Relaxed point defects in TlInTe2 (I4/mcm)

Each is one defect in a periodic cell, named by the atoms that it adds and removes. Nearby atoms may have rearranged, and its site needn't be the most stable one. Unless it was free, the lattice is the bulk crystal's, which may come from another functional.

One interstitial H atom (HIn12Te24Tl12, charge +1), relaxed in r2SCAN:
49
Lattice="-8.6576 8.6576 0 8.6576 8.6576 0 4.3288 4.3288 -10.9173" pbc="T T T"
Te 2.733 7.016 -10.866
Te 10.144 11.409 -10.896
Te 1.532 11.485 -10.9
Te 2.814 15.81 -10.891
Tl -0.039 8.636 -9.118
Tl -4.302 12.93 -9.119
In 8.594 12.941 -9.097
In -0.037 12.994 -9.088
Tl 0.12 17.231 -9.065
In 4.388 17.364 -9.096
In 4.231 8.485 -9.009
Tl 4.283 13.238 -8.975
Te 1.516 5.85 -7.333
Te 2.796 10.177 -7.291
Te 1.532 14.552 -7.316
Te 5.875 15.808 -7.26
Te 2.786 18.847 -7.305
Te 5.866 7.094 -7.234
Te -1.516 11.442 -7.232
Te 7.107 11.425 -7.227
In 0.033 4.325 -5.47
Tl 4.315 4.387 -5.529
Tl 0.108 8.651 -5.504
In 0.037 12.998 -5.46
In 4.283 17.305 -5.463
In 4.294 8.637 -5.435
Tl 8.65 8.745 -5.437
Tl 4.433 12.944 -5.414
Te -2.791 10.213 -3.7
Te 5.858 10.187 -3.667
Te -1.52 14.527 -3.652
Te 1.555 2.773 -3.643
Te -1.521 5.841 -3.648
Te 2.796 7.094 -3.593
Te 1.566 11.484 -3.617
Te 2.806 15.777 -3.596
In -0.155 4.119 -1.898
Tl -0.015 8.892 -1.944
Tl -4.13 12.94 -1.918
In -4.289 8.694 -1.832
In 4.349 8.651 -1.813
In 0.017 13.022 -1.82
Tl 4.328 13.049 -1.793
Tl 0.032 17.238 -1.824
Te 1.377 5.782 -0.03
H -0.111 6.604 -0.005
Te -5.837 10.227 -0.02
Te 2.769 10.16 -0.014
Te 1.568 14.556 -0.031

One interstitial H atom (HIn12Te24Tl12, charge -1), loosely relaxed in r2SCAN:
49
Lattice="-8.6576 8.6576 0 8.6576 8.6576 0 4.3288 4.3288 -10.9173" pbc="T T T"
Te 5.954 10.194 -10.884
Te 2.774 15.755 -10.877
Te 2.835 6.95 -10.735
Te 1.506 11.423 -10.724
Tl 0.254 8.523 -9.087
In 4.434 8.605 -9.108
Tl 4.392 12.883 -9.148
In 8.666 12.934 -9.101
Tl -4.348 12.951 -9.115
Tl 0.034 17.316 -9.139
In 4.371 17.316 -9.127
In -0.086 13.047 -9.034
Te 1.638 5.775 -7.34
Te 2.867 10.172 -7.327
Te 5.86 15.782 -7.317
Te 2.812 18.83 -7.276
Te 5.897 7.103 -7.204
Te 7.171 11.408 -7.243
Te -1.556 11.463 -7.168
Te 1.55 14.554 -7.25
Tl -0.115 8.663 -5.577
In 0.082 4.322 -5.483
Tl -4.247 12.917 -5.457
Tl 4.434 13.033 -5.496
Tl 0.014 17.265 -5.466
In 4.316 17.26 -5.466
In 4.312 8.661 -5.446
In 0.061 12.99 -5.43
Te -1.568 6.04 -4.057
Te -2.775 10.155 -3.68
Te 5.879 10.212 -3.672
Te -1.533 14.515 -3.66
Te 2.793 7.146 -3.588
Te 1.532 11.441 -3.57
Te 2.82 15.769 -3.571
Te 1.356 2.931 -3.398
Tl 4.192 4.343 -1.87
Tl 0.065 8.584 -1.882
In -4.218 8.607 -1.783
In 4.397 8.667 -1.822
In -0.074 12.969 -1.807
Tl 4.245 12.978 -1.819
Tl 0.095 17.397 -1.81
In -0.331 4.567 -1.744
H -1.581 5.641 -0.986
Te -5.838 10.201 -0.086
Te 1.552 14.505 -0.079
Te 5.876 7.088 -0.003
Te 2.843 10.186 -0.008

One interstitial H atom (HIn12Te24Tl12, atomic moments summing to 0.6 μB), loosely relaxed in r2SCAN:
49
Lattice="-8.6576 8.6576 0 8.6576 8.6576 0 4.3288 4.3288 -10.9173" pbc="T T T"
Te 2.807 7.151 -10.861
Te 10.219 11.43 -10.878
Te 1.595 11.594 -10.787
Te 2.828 15.748 -10.846
Tl 4.197 4.361 -9.171
Tl 0.051 17.318 -9.189
In 4.414 8.665 -9.089
Tl 0.131 8.75 -9.054
In 8.655 12.961 -9.09
In 4.404 17.312 -9.091
Tl 4.51 13.007 -9.034
In -0.4 13.178 -8.941
Te 1.567 5.88 -7.355
Te 5.904 7.09 -7.271
Te 2.865 10.17 -7.27
Te 1.594 14.478 -7.292
Te 2.826 18.812 -7.286
Te 7.165 11.42 -7.236
Te 5.899 15.766 -7.249
Te -1.57 11.36 -7.068
In 0.119 4.298 -5.476
Tl -4.226 12.929 -5.517
Tl 0.107 17.171 -5.549
Tl 0.003 8.566 -5.426
In 4.343 8.603 -5.44
In 0.121 12.939 -5.434
Tl 4.425 12.973 -5.423
In 4.313 17.258 -5.442
Te -1.472 5.821 -3.684
Te -2.744 10.181 -3.726
Te 5.913 10.151 -3.668
Te -1.466 14.488 -3.674
Te 1.598 2.762 -3.613
Te 2.837 7.076 -3.58
Te 1.569 11.399 -3.566
Te 2.856 15.734 -3.552
Tl 4.318 4.328 -1.912
Tl 0.084 17.283 -1.915
In 0.022 4.278 -1.836
Tl 0.061 8.617 -1.821
In 4.398 8.633 -1.815
In -4.281 8.745 -1.806
Tl 4.196 12.792 -1.815
In -0.021 12.951 -1.797
H -2.476 6.097 -1.101
Te -5.948 10.319 -0.158
Te 1.563 5.862 -0.056
Te 2.827 10.163 -0.022
Te 1.567 14.509 -0.042
